Relaxed structures: Si0.34375Ge0.65625/Si0.03125Ge0.96875 on Si0.625Ge0.375(110)

Each layer is strained to the substrate's lattice, and an alloy is one quasirandom cell.

Bulk Si0.34375Ge0.65625, strained in its (110) plane (21 Ge and 11 Si atoms), relaxed in r2SCAN+rVV10:
32
Lattice="7.798 0 0 0 11.028 0 0 0 7.9084" pbc="T T T"
Ge 3.918 0.022 0.958
Ge 7.781 0 0.991
Ge 5.845 4.135 0.986
Si 1.952 4.192 0.985
Si 0.008 5.513 0.961
Si 3.89 5.518 1.013
Ge 1.951 9.646 0.984
Ge 5.848 9.585 0.985
Ge 1.942 2.809 2.935
Si 3.926 6.876 2.935
Ge 3.925 1.407 2.962
Ge 7.77 1.402 2.958
Si 5.854 2.786 2.962
Ge 7.772 6.853 2.962
Ge 1.976 8.243 2.961
Si 5.826 8.236 2.958
Ge 7.786 0.004 4.939
Ge 5.87 4.113 4.947
Ge 1.927 4.17 4.948
Ge 3.915 5.542 4.916
Ge 1.956 9.639 4.946
Ge 5.844 9.581 4.946
Ge 3.913 0.028 4.974
Si 7.781 5.532 4.971
Si 3.926 1.408 6.924
Ge 7.772 1.402 6.927
Si 5.824 2.766 6.925
Si 7.77 6.853 6.924
Ge 1.919 8.236 6.923
Si 5.875 8.231 6.927
Ge 1.977 2.788 6.951
Ge 3.925 6.874 6.95

Bulk Si0.03125Ge0.96875, strained in its (110) plane (Si0.03125Ge0.96875), relaxed in r2SCAN+rVV10:
{"group": "Pmm2", "cell": {"a": 7.798, "b": 8.073, "c": 11.028}, "sites": [["Ge", "1a", 0, 0, 0.4987], ["Ge", "1a", 0, 0, 0.9985], ["Ge", "1b", 0, 0.5, 0.4988], ["Ge", "1c", 0.5, 0, 0.4989], ["Ge", "1c", 0.5, 0, 0.9988], ["Ge", "1d", 0.5, 0.5, 0.4986], ["Ge", "1d", 0.5, 0.5, 0.9987], ["Ge", "2e", 0.2494, 0, 0.6268], ["Ge", "2e", 0.2498, 0, 0.1263], ["Ge", "2f", 0.2467, 0.5, 0.1242], ["Ge", "2f", 0.2501, 0.5, 0.6263], ["Ge", "2g", 0, 0.25, 0.3762], ["Ge", "2g", 0, 0.2536, 0.8783], ["Ge", "2h", 0.5, 0.25, 0.8762], ["Ge", "2h", 0.5, 0.2504, 0.3756], ["Ge", "4i", 0.2494, 0.2505, 0.7493], ["Ge", "4i", 0.2495, 0.2506, 0.2482], ["Si", "1b", 0, 0.5, 0.999]]}

A superlattice of the two layers (104 Ge and 24 Si atoms), relaxed in r2SCAN:
128
Lattice="7.798 0 0 0 11.028 0 0 0 31.9635" pbc="T T T"
Ge 3.909 0.013 0.995
Ge 7.787 -0.001 0.974
Si 1.954 4.187 0.988
Ge 5.846 4.159 1.013
Si 0.018 5.504 1.006
Si 3.883 5.524 1.01
Ge 1.953 9.638 0.984
Ge 5.844 9.605 1.016
Ge 7.771 1.403 2.947
Ge 1.943 2.808 2.939
Si 3.924 6.879 2.935
Ge 3.925 1.414 2.98
Si 5.855 2.788 2.97
Ge 7.773 6.855 2.987
Ge 1.974 8.241 2.966
Si 5.827 8.235 2.969
Ge 7.783 0.006 4.935
Ge 3.916 5.541 4.916
Ge 1.955 9.644 4.948
Ge 3.915 0.029 4.985
Ge 5.872 4.111 4.956
Ge 1.925 4.172 4.951
Si 7.78 5.532 4.987
Ge 5.843 9.581 4.954
Si 3.926 1.407 6.933
Ge 7.771 1.401 6.931
Si 5.823 2.764 6.933
Ge 3.925 6.877 6.95
Si 7.77 6.855 6.933
Ge 1.918 8.239 6.926
Si 5.876 8.232 6.933
Ge 1.977 2.786 6.953
Ge 3.917 0.024 8.875
Ge 7.78 0.002 8.911
Ge 5.845 4.137 8.898
Si 1.951 4.192 8.891
Si 0.008 5.512 8.871
Si 3.889 5.517 8.918
Ge 1.95 9.647 8.899
Ge 5.847 9.586 8.897
Ge 1.941 2.817 10.846
Si 3.925 6.868 10.842
Ge 3.925 1.414 10.876
Ge 7.769 1.409 10.88
Si 5.853 2.793 10.876
Ge 7.771 6.85 10.867
Ge 1.977 8.239 10.876
Si 5.824 8.229 10.862
Ge 3.917 5.545 12.832
Ge 5.842 9.582 12.839
Ge 3.917 0.026 12.88
Ge 7.78 -0.001 12.857
Ge 5.872 4.11 12.869
Ge 1.924 4.173 12.864
Si 7.778 5.535 12.876
Ge 1.956 9.647 12.856
Si 3.929 1.393 14.835
Ge 1.97 2.74 14.831
Si 5.83 2.743 14.837
Ge 3.929 6.919 14.84
Si 7.767 6.884 14.801
Ge 1.912 8.259 14.842
Si 5.883 8.264 14.832
Ge 7.767 1.36 14.877
Ge 3.908 0.023 16.789
Si 7.79 0.01 16.844
Ge 1.947 4.128 16.823
Ge 5.848 4.1 16.799
Ge 3.907 5.523 16.828
Ge 7.788 5.537 16.779
Ge 5.88 9.637 16.793
Ge 1.921 9.666 16.825
Ge 7.796 1.341 18.825
Ge 3.901 1.359 18.826
Ge 1.944 2.765 18.835
Ge 5.854 2.765 18.831
Ge 3.901 6.881 18.84
Ge 7.796 6.875 18.817
Ge 1.948 8.291 18.834
Ge 5.851 8.292 18.826
Ge 0.001 5.529 20.846
Ge 0.001 0.015 20.865
Ge 3.898 0.012 20.851
Ge 1.946 4.113 20.86
Ge 5.853 4.116 20.853
Ge 3.899 5.527 20.863
Ge 1.948 9.631 20.86
Ge 5.851 9.634 20.853
Ge 0 1.343 22.907
Ge 3.9 1.365 22.872
Ge 1.945 2.766 22.885
Ge 5.854 2.767 22.878
Ge 0 6.875 22.872
Ge 3.9 6.883 22.885
Ge 1.946 8.288 22.882
Ge 5.853 8.289 22.879
Si 0 0.009 24.889
Ge 3.9 0.013 24.891
Ge 1.951 4.121 24.902
Ge 5.848 4.12 24.896
Ge 0 5.528 24.899
Ge 3.9 5.531 24.904
Ge 1.923 9.658 24.892
Ge 5.876 9.657 24.894
Ge 0 1.334 26.875
Ge 3.9 1.357 26.914
Ge 1.944 2.757 26.912
Ge 5.854 2.759 26.908
Ge 0 6.883 26.921
Ge 3.9 6.893 26.916
Ge 1.945 8.297 26.908
Ge 5.854 8.3 26.917
Ge 0.004 0.021 28.926
Ge 3.896 0.015 28.941
Ge 1.947 4.112 28.93
Ge 5.852 4.119 28.924
Ge 0.003 5.528 28.941
Ge 3.897 5.523 28.929
Ge 1.948 9.629 28.936
Ge 5.851 9.634 28.952
Ge 0.004 1.384 30.943
Ge 1.952 8.266 30.948
Ge 3.896 1.381 30.954
Ge 1.952 2.812 30.987
Ge 5.847 2.788 30.957
Ge 0.003 6.847 30.988
Ge 3.896 6.842 30.976
Ge 5.847 8.256 30.96
